Relaxed crystal structures

Y2SbSe (Pmmn), relaxed in r2SCAN+rVV10:
{"group": "Pmmn", "origin": 2, "cell": {"a": 4.219, "b": 5.986, "c": 8.43}, "sites": [["Y", "2a", 0.25, 0.25, 0.1169], ["Y", "2a", 0.25, 0.25, 0.6333], ["Sb", "2b", 0.25, 0.75, 0.6274], ["Se", "2b", 0.25, 0.75, 0.1217]]}

Y2SbSe (R-3m), relaxed in r2SCAN+rVV10:
{"group": "R-3m", "cell": {"a": 4.226, "c": 20.605}, "sites": [["Sb", "3a", 0, 0, 0], ["Se", "3b", 0, 0, 0.5], ["Y", "6c", 0, 0, 0.2466]]}

Y4Sb3Se (Cmmm), relaxed in PBEsol:
{"group": "Cmmm", "cell": {"a": 8.517, "b": 12.045, "c": 4.255}, "sites": [["Y", "4g", 0.2448, 0, 0], ["Y", "4j", 0, 0.2469, 0.5], ["Sb", "2c", 0.5, 0, 0.5], ["Sb", "4e", 0.25, 0.25, 0], ["Se", "2d", 0, 0, 0.5]]}

Sc4Sb3Se (Cmmm), relaxed in PBEsol:
{"group": "Cmmm", "cell": {"a": 8.086, "b": 11.414, "c": 4.032}, "sites": [["Sc", "4g", 0.2422, 0, 0], ["Sc", "4j", 0, 0.2452, 0.5], ["Sb", "2c", 0.5, 0, 0.5], ["Sb", "4e", 0.25, 0.25, 0], ["Se", "2d", 0, 0, 0.5]]}

Sc3SbSe2 (P-3m1), relaxed in r2SCAN+rVV10:
{"group": "P-3m1", "cell": {"a": 3.944, "c": 9.672}, "sites": [["Sb", "1a", 0, 0, 0], ["Sc", "2d", "1/3", "2/3", 0.1823], ["Se", "2d", "1/3", "2/3", 0.659], ["Sc", "1b", 0, 0, 0.5]]}

Th2Sb3Se (P4mm), relaxed in r2SCAN+rVV10:
{"group": "P4mm", "cell": {"a": 4.328, "c": 9.02}, "sites": [["Th", "1a", 0, 0, 0], ["Th", "1b", 0.5, 0.5, 0.4372], ["Sb", "1a", 0, 0, 0.3497], ["Sb", "2c", 0.5, 0, 0.7213], ["Se", "1b", 0.5, 0.5, 0.0833]]}
